Relaxed structures: P63/mmc Pm(0001) on R-3m KYS2(10-14)

12 cells of Pm(0001) on 4 of KYS2(10-14), with [5-1-40] along [3-2-1-1]; the film is strained by +1.5% and −1.7% in the plane and +0.2% along its normal. The learned potential PET-MAD placed the film on the substrate, for up to three pairs of terminations. DFT then relaxed up to 6 Å on each side of the interface, with the rest of the substrate held and the rest of the film rigid, and the same atoms of each slab alone.

The interface (K28Pm48S56Y28), relaxed in r2SCAN+rVV10:
160
Lattice="4.0265 8.6315 0 -12.0796 8.6315 0 0 0 43.2" pbc="T T F"
K -8.048 5.948 6.685
K -4.021 5.948 6.685
K 0.006 5.948 6.685
S -10.064 8.435 6.679
S -6.037 8.435 6.679
S -2.011 8.435 6.679
S 2.016 8.435 6.679
K -8.048 14.58 6.685
S -2.012 3.459 7.031
S -10.065 12.09 7.031
S -6.038 12.09 7.031
S -2.012 12.09 7.031
Y 0 1.541 7.063
Y -8.053 10.172 7.063
Y -4.027 10.172 7.063
Y 0 10.172 7.063
S 0.001 1.663 9.707
S -8.052 10.295 9.707
S -4.026 10.295 9.707
S 0.001 10.295 9.707
Y -2.014 3.578 9.779
K -10.065 7.832 9.78
K -6.038 7.832 9.78
K -2.011 7.832 9.78
K 2.015 7.832 9.78
Y -10.067 12.21 9.779
Y -6.04 12.21 9.779
Y -2.014 12.21 9.779
S -4.027 5.428 9.958
S 0 5.428 9.958
S -8.053 14.059 9.958
S -4.027 14.059 9.958
S -2.013 3.556 12.555
S -10.066 12.188 12.555
S -6.04 12.188 12.555
S -2.013 12.188 12.555
K 0 1.118 12.735
Y -4.027 5.434 12.735
Y 0 5.434 12.735
K -8.053 9.75 12.735
K -4.026 9.75 12.735
K 0 9.75 12.735
Y -8.053 14.065 12.735
Y -4.026 14.065 12.735
S -10.066 7.311 12.914
S -6.04 7.311 12.914
S -2.013 7.311 12.914
S 2.013 7.311 12.914
S -4.027 5.435 15.493
S 0 5.435 15.493
S -8.053 14.066 15.493
S -4.027 14.066 15.493
K -2.013 2.996 15.672
Y -10.066 7.312 15.672
Y -6.04 7.312 15.672
Y -2.013 7.312 15.672
Y 2.013 7.312 15.672
K -10.066 11.628 15.672
K -6.04 11.628 15.672
K -2.013 11.628 15.672
S 0 0.558 15.852
S -8.053 9.19 15.852
S -4.027 9.19 15.852
S 0 9.19 15.852
S -10.066 7.313 18.431
S -6.04 7.313 18.431
S -2.013 7.313 18.431
S 2.013 7.313 18.431
Y 0 0.559 18.61
K -4.027 4.875 18.61
K 0 4.875 18.61
Y -8.053 9.191 18.61
Y -4.027 9.191 18.61
Y 0 9.191 18.61
K -8.053 13.506 18.61
K -4.026 13.506 18.61
S -2.013 2.437 18.79
S -10.066 11.068 18.79
S -6.04 11.068 18.79
S -2.013 11.068 18.79
S 0.01 9.191 21.349
S 0 0.553 21.375
S -8.058 9.188 21.363
S -4.037 9.178 21.368
Y -2.016 2.449 21.534
K -2.023 6.761 21.483
K 2.021 6.77 21.529
Y -10.068 11.063 21.545
S 0.011 4.326 21.636
K -6.069 6.742 21.621
Y -6.025 11.072 21.562
Y -2.023 11.066 21.583
S -8.059 12.961 21.645
K -6.005 15.357 21.562
S -4.049 4.323 21.71
S -4.016 12.925 21.875
S -1.994 2.463 24.322
Y -0.014 4.368 24.305
K -8.153 8.616 24.344
K 0.109 8.604 24.303
S -6.158 10.986 24.346
Y -8.021 12.979 24.314
Y -3.995 4.354 24.41
K -4.049 8.636 24.368
K -12.04 8.67 24.383
S -1.937 10.982 24.389
S -10.07 11.152 24.401
S -1.977 6.24 24.565
Y -4.065 12.773 24.703
S -6.001 14.792 24.824
S 2.064 6.094 25.095
S -6.02 6.093 25.196
Pm -1.897 2.673 27.248
Pm -1.526 10.196 27.219
Pm -7.168 10.776 27.191
Pm 1.743 3.886 27.299
Pm -1.624 6.182 27.353
Pm -7.98 6.743 27.402
Pm -7.223 14.356 27.458
Pm 1.725 7.612 27.559
Pm -5.014 4.81 27.772
Pm -4.846 8.362 27.773
Pm -11.038 9.155 27.867
Pm -4.294 12.036 28.292
Pm -2.526 8.155 30.344
Pm -8.816 8.963 30.32
Pm 0.798 9.613 30.301
Pm 0.51 5.938 30.375
Pm -8.477 12.496 30.435
Pm 0.144 2.446 30.452
Pm -2.828 4.577 30.519
Pm -5.932 6.642 30.471
Pm -8.257 16.082 30.515
Pm -5.604 10.219 30.642
Pm -2.091 11.657 30.626
Pm -5.275 14.08 30.631
Pm -1.867 2.696 33.437
Pm 1.489 4.135 33.437
Pm -4.887 4.854 33.437
Pm -1.531 6.293 33.437
Pm -7.907 7.012 33.437
Pm 1.824 7.732 33.437
Pm -4.551 8.451 33.437
Pm -10.927 9.17 33.437
Pm -1.196 9.889 33.437
Pm -7.571 10.609 33.437
Pm -4.216 12.047 33.437
Pm -7.236 14.205 33.437
Pm -0.984 0.771 36.263
Pm -4.004 2.929 36.263
Pm -0.649 4.367 36.263
Pm -7.024 5.087 36.263
Pm 2.707 5.806 36.263
Pm -3.668 6.525 36.263
Pm -10.044 7.244 36.263
Pm -0.313 7.964 36.263
Pm -6.688 8.683 36.263
Pm -3.333 10.121 36.263
Pm -9.708 10.841 36.263
Pm -6.353 12.279 36.263

The strained slab of P63/mmc Pm(0001) alone (Pm48), relaxed in r2SCAN+rVV10:
48
Lattice="4.0265 8.6315 0 -12.0796 8.6315 0 0 0 22.4" pbc="T T F"
Pm -7.534 7.495 7.047
Pm -10.555 9.647 7.05
Pm -3.844 12.528 7.049
Pm -1.486 3.176 7.066
Pm 1.866 4.615 7.053
Pm -4.517 5.321 7.058
Pm -1.161 6.769 7.054
Pm 2.195 8.193 7.061
Pm -4.179 8.94 7.06
Pm -0.827 10.373 7.054
Pm -7.204 11.077 7.061
Pm -6.851 14.689 7.064
Pm 0.578 2.922 9.871
Pm -2.458 5.074 9.881
Pm 0.894 6.505 9.881
Pm -5.465 7.247 9.86
Pm -2.113 8.676 9.865
Pm -8.497 9.387 9.878
Pm 1.242 10.125 9.86
Pm -5.143 10.832 9.88
Pm -1.786 12.261 9.883
Pm -8.156 13.005 9.863
Pm -4.791 14.434 9.865
Pm -7.826 16.585 9.882
Pm -1.464 3.221 12.856
Pm 1.892 4.66 12.856
Pm -4.484 5.379 12.856
Pm -1.128 6.818 12.856
Pm -7.503 7.537 12.856
Pm 2.227 8.256 12.856
Pm -4.148 8.976 12.856
Pm -10.523 9.695 12.856
Pm -0.793 10.414 12.856
Pm -7.168 11.133 12.856
Pm -3.812 12.572 12.856
Pm -6.832 14.73 12.856
Pm -0.581 1.296 15.681
Pm -3.601 3.453 15.681
Pm -0.245 4.892 15.681
Pm -6.621 5.611 15.681
Pm -3.265 7.05 15.681
Pm -9.641 7.769 15.681
Pm 0.09 8.488 15.681
Pm -6.285 9.208 15.681
Pm -2.93 10.646 15.681
Pm -9.305 11.366 15.681
Pm -5.95 12.804 15.681
Pm -8.97 14.962 15.681
